Relaxed structures: YZrBi

Films of YZrBi with (100) faces were cut to different thicknesses. Each has the bulk's composition, and bare surfaces. Indices refer to the conventional cell of the ordered crystal (I4/mmm). The in-plane lattice was held at the bulk's, and all atoms relaxed.

The (100) surface of YZrBi (I4/mmm), 4.3 Å film, relaxed in r2SCAN:
12
Lattice="16.9763 0 0 0 4.3334 0 0 0 15.1369" pbc="T T F"
Bi 2.251 2.167 6.336
Bi 14.725 2.167 6.336
Zr 0 0 6.465
Zr 8.488 0 6.555
Y 5.714 2.167 6.597
Y 11.262 2.167 6.597
Y 2.774 0 8.539
Y 14.203 0 8.539
Zr 0 2.167 8.582
Zr 8.488 2.167 8.672
Bi 6.237 0 8.801
Bi 10.739 0 8.801

The (100) surface of YZrBi (I4/mmm), 4.3 Å film, relaxed in PBEsol:
12
Lattice="16.7794 0 0 0 4.2736 0 0 0 15.1369" pbc="T T F"
Bi 2.232 2.137 6.251
Bi 14.547 2.137 6.251
Zr 0 0 6.363
Zr 8.39 0 6.692
Y 5.634 2.137 6.682
Y 11.145 2.137 6.682
Zr 0 2.137 8.445
Y 2.755 0 8.455
Y 14.024 0 8.455
Zr 8.39 2.137 8.774
Bi 6.157 0 8.886
Bi 10.622 0 8.886

The (100) surface of YZrBi (I4/mmm), 6.4 Å film, relaxed in r2SCAN:
18
Lattice="16.9763 0 0 0 4.3334 0 0 0 17.2738" pbc="T T F"
Bi 2.259 2.167 6.368
Y 5.686 2.167 6.4
Y 11.291 2.167 6.4
Bi 14.717 2.167 6.368
Zr 0 0 6.583
Zr 8.488 0 6.583
Y 2.942 0 8.637
Bi 6.137 0 8.637
Bi 10.839 0 8.637
Y 14.034 0 8.637
Zr 0 2.167 8.637
Zr 8.488 2.167 8.637
Zr 0 0 10.691
Zr 8.488 0 10.691
Bi 2.259 2.167 10.906
Y 5.686 2.167 10.874
Y 11.291 2.167 10.874
Bi 14.717 2.167 10.906

The (100) surface of YZrBi (I4/mmm), 6.4 Å film, relaxed in PBEsol:
18
Lattice="16.7794 0 0 0 4.2736 0 0 0 17.2738" pbc="T T F"
Bi 2.241 2.137 6.368
Y 5.609 2.137 6.44
Y 11.17 2.137 6.44
Bi 14.538 2.137 6.368
Zr 0 0 6.634
Zr 8.39 0 6.618
Y 2.928 0 8.637
Bi 6.073 0 8.637
Bi 10.707 0 8.637
Y 13.852 0 8.637
Zr 0 2.137 8.637
Zr 8.39 2.137 8.637
Zr 0 0 10.64
Zr 8.39 0 10.656
Y 5.609 2.137 10.834
Y 11.17 2.137 10.834
Bi 2.241 2.137 10.906
Bi 14.538 2.137 10.906

The (100) surface of YZrBi (I4/mmm), 8.5 Å film, relaxed in r2SCAN:
24
Lattice="16.9763 0 0 0 4.3334 0 0 0 19.4108" pbc="T T F"
Bi 2.216 2.167 6.245
Bi 14.76 2.167 6.245
Y 5.707 2.167 6.42
Y 11.269 2.167 6.42
Zr 0 0 6.502
Zr 8.488 0 6.595
Y 2.928 0 8.47
Y 14.048 0 8.47
Zr 0 2.167 8.633
Bi 6.157 0 8.691
Bi 10.819 0 8.691
Zr 8.488 2.167 8.693
Zr 0 0 10.718
Bi 2.331 2.167 10.72
Bi 14.645 2.167 10.72
Zr 8.488 0 10.777
Y 5.56 2.167 10.941
Y 11.417 2.167 10.941
Zr 0 2.167 12.815
Zr 8.488 2.167 12.909
Y 2.781 0 12.99
Y 14.195 0 12.99
Bi 6.272 0 13.166
Bi 10.705 0 13.166

The (100) surface of YZrBi (I4/mmm), 8.5 Å film, relaxed in PBEsol:
24
Lattice="16.7794 0 0 0 4.2736 0 0 0 19.4108" pbc="T T F"
Bi 2.195 2.137 6.235
Bi 14.584 2.137 6.235
Zr 0 0 6.47
Y 5.603 2.137 6.535
Y 11.176 2.137 6.535
Zr 8.39 0 6.71
Y 2.922 0 8.447
Y 13.858 0 8.447
Zr 0 2.137 8.583
Bi 6.093 0 8.762
Bi 10.686 0 8.762
Zr 8.39 2.137 8.773
Zr 0 0 10.638
Bi 2.297 2.137 10.649
Bi 14.483 2.137 10.649
Zr 8.39 0 10.828
Y 5.468 2.137 10.963
Y 11.311 2.137 10.963
Zr 0 2.137 12.701
Y 2.786 0 12.876
Y 13.993 0 12.876
Zr 8.39 2.137 12.941
Bi 6.194 0 13.175
Bi 10.585 0 13.175
